Relaxed structures: Ta(110) on Ti-ended Ti2AlN(0001) (211 MAX structure)

The metal film is strained to fit the substrate, and the learned potential PET-MAD placed it. DFT then relaxed the substrate's upper half and the film's two nearest planes, with the rest of the film rigid.

The substrate's slab alone (20 Al, 20 N and 40 Ti atoms), relaxed in r2SCAN+rVV10:
80
Lattice="-1.4855 7.7187 0 -8.9128 -5.1458 0 0 0 31.9242" pbc="T T F"
Al -8.913 -3.431 5.5
Al -5.942 -3.431 5.5
Al -7.427 -0.858 5.5
Al -4.456 -0.858 5.5
Al -1.485 -0.858 5.5
Al -8.913 1.715 5.5
Al -5.942 1.715 5.5
Al -2.971 1.715 5.5
Al -4.456 4.288 5.5
Al -1.485 4.288 5.5
Ti -7.427 -4.288 7.725
Ti -8.913 -1.715 7.725
Ti -5.942 -1.715 7.725
Ti -2.971 -1.715 7.725
Ti -7.427 0.858 7.725
Ti -4.456 0.858 7.725
Ti -1.485 0.858 7.725
Ti -5.942 3.431 7.725
Ti -2.971 3.431 7.725
Ti -1.485 6.003 7.725
N -7.427 -2.573 8.906
N -4.456 -2.573 8.906
N -8.913 0 8.906
N -5.942 0 8.906
N -2.971 0 8.906
N 0 0 8.906
N -7.427 2.573 8.906
N -4.456 2.573 8.906
N -1.485 2.573 8.906
N -2.971 5.146 8.906
Ti -8.913 -3.43 10.068
Ti -5.942 -3.43 10.068
Ti -7.427 -0.858 10.068
Ti -4.456 -0.858 10.068
Ti -1.486 -0.858 10.068
Ti -8.913 1.715 10.068
Ti -5.942 1.715 10.068
Ti -2.971 1.715 10.068
Ti -4.456 4.288 10.068
Ti -1.486 4.288 10.068
Al -7.427 -4.288 12.303
Al -8.913 -1.715 12.303
Al -5.942 -1.715 12.303
Al -2.971 -1.715 12.303
Al -7.427 0.858 12.303
Al -4.456 0.858 12.303
Al -1.485 0.858 12.303
Al -5.942 3.431 12.303
Al -2.971 3.431 12.303
Al -1.485 6.004 12.303
Ti -8.915 -3.432 14.547
Ti -5.944 -3.432 14.547
Ti -7.429 -0.859 14.547
Ti -4.458 -0.859 14.547
Ti -1.487 -0.859 14.547
Ti -8.915 1.714 14.547
Ti -5.944 1.714 14.547
Ti -2.973 1.714 14.547
Ti -4.458 4.287 14.547
Ti -1.487 4.287 14.547
N -7.429 -2.575 15.709
N -4.459 -2.575 15.709
N -8.915 -0.002 15.709
N -5.944 -0.002 15.709
N -2.973 -0.002 15.709
N -0.002 -0.002 15.709
N -7.43 2.571 15.709
N -4.459 2.571 15.709
N -1.488 2.571 15.709
N -2.973 5.144 15.709
Ti -7.429 -4.29 16.838
Ti -8.915 -1.717 16.838
Ti -5.944 -1.717 16.838
Ti -2.973 -1.717 16.838
Ti -7.429 0.856 16.838
Ti -4.458 0.856 16.838
Ti -1.487 0.856 16.838
Ti -5.944 3.429 16.838
Ti -2.973 3.429 16.838
Ti -1.487 6.002 16.838

The strained film alone (40 Ta atoms), relaxed in r2SCAN+rVV10:
40
Lattice="-1.4855 7.7187 0 -8.9128 -5.1458 0 0 0 31.9242" pbc="T T F"
Ta -9.393 -2.092 19.153
Ta -6.57 -1.32 19.153
Ta -3.748 -0.548 19.153
Ta -0.925 0.224 19.153
Ta -8.947 0.738 19.153
Ta -6.125 1.51 19.153
Ta -3.302 2.282 19.153
Ta -8.501 3.568 19.153
Ta -5.679 4.34 19.153
Ta -2.857 5.112 19.153
Ta -8.204 -3.12 21.414
Ta -5.382 -2.349 21.414
Ta -7.758 -0.29 21.414
Ta -4.936 0.482 21.414
Ta -2.114 1.254 21.414
Ta -10.135 1.768 21.414
Ta -7.313 2.54 21.414
Ta -4.49 3.312 21.414
Ta -1.668 4.084 21.414
Ta -4.045 6.142 21.414
Ta -9.391 -2.09 23.756
Ta -6.569 -1.319 23.756
Ta -3.746 -0.547 23.756
Ta -0.924 0.225 23.756
Ta -8.945 0.74 23.756
Ta -6.123 1.512 23.756
Ta -3.301 2.283 23.756
Ta -8.5 3.57 23.756
Ta -5.678 4.342 23.756
Ta -2.855 5.114 23.756
Ta -8.203 -3.12 26.086
Ta -5.38 -2.348 26.086
Ta -7.757 -0.289 26.086
Ta -4.935 0.482 26.086
Ta -2.112 1.254 26.086
Ta -10.134 1.769 26.086
Ta -7.311 2.541 26.086
Ta -4.489 3.313 26.086
Ta -1.667 4.085 26.086
Ta -4.043 6.143 26.086
